Relaxed surfaces of MgNiAs (Pnma)

Miller indices refer to the conventional cell with roughly a = 6.5 Å, b = 3.9 Å, c = 7.2 Å. A slab's termination, or an adsorbate's site, needn't be the most stable one. Unless it was free, the lattice is the bulk crystal's, which may come from another functional.

A (112) slab (20 As, 20 Mg and 20 Ni atoms), relaxed in r2SCAN:
60
Lattice="7.5904 0 0 -3.4023 9.7252 0 0 0 25.3699" pbc="T T F"
As 2.479 5.192 7.196
As -0.428 7.671 7.229
Mg 4.602 6.794 7.491
Ni 0.975 9.499 7.542
Mg 6.325 1.967 7.649
Ni 1.84 3.139 8.024
Mg -0.195 5.051 8.019
Ni 4.366 4.052 8.1
As 3.184 9.051 8.146
Mg 1.6 0.092 8.18
As 3.711 1.829 8.249
Ni 1.65 7.136 8.337
Ni -0.955 7.312 9.581
As 0.305 2.843 9.685
As 5.226 5.421 9.786
Mg 2.55 4.609 9.973
Mg 0.96 9.355 10.042
Ni 7.218 0.637 10.166
Ni 2.387 1.746 10.285
Mg 5.227 2.703 10.516
Mg 3.693 7.639 10.525
As 1.07 6.686 10.665
Ni -0.371 4.807 10.938
As -1.7 9.267 10.895
Ni 4.578 4.92 12.007
As 5.871 0.515 12.133
As 3.082 3.067 12.208
Mg 0.506 2.115 12.361
Mg -1.141 6.996 12.371
Ni 1.788 8.009 12.538
Ni -3.096 9.074 12.832
Mg 3.235 0.362 12.999
Mg 1.588 5.243 13.009
As -0.988 4.291 13.162
As 3.814 6.843 13.237
Ni 5.106 2.438 13.363
Ni 2.465 2.551 14.432
As 0.392 7.816 14.475
As 1.024 0.672 14.705
Mg 2.589 9.444 14.845
Mg 4.457 4.655 14.854
Ni -0.293 5.612 15.085
Ni 2.466 6.721 15.204
Mg -2.269 7.728 15.328
Mg -0.456 2.749 15.397
As 4.458 1.938 15.584
As 1.789 4.516 15.685
Ni 3.049 0.046 15.789
Ni 0.444 0.222 17.033
As -1.617 5.53 17.12
Mg 0.494 7.267 17.19
As 3.098 8.032 17.224
Ni 5.318 3.307 17.27
Ni 0.254 4.219 17.346
Mg 2.289 2.307 17.351
Mg 3.359 5.391 17.721
Ni -2.283 7.584 17.828
Mg 5.082 0.564 17.879
As -0.88 9.412 18.141
As -0.385 2.167 18.174
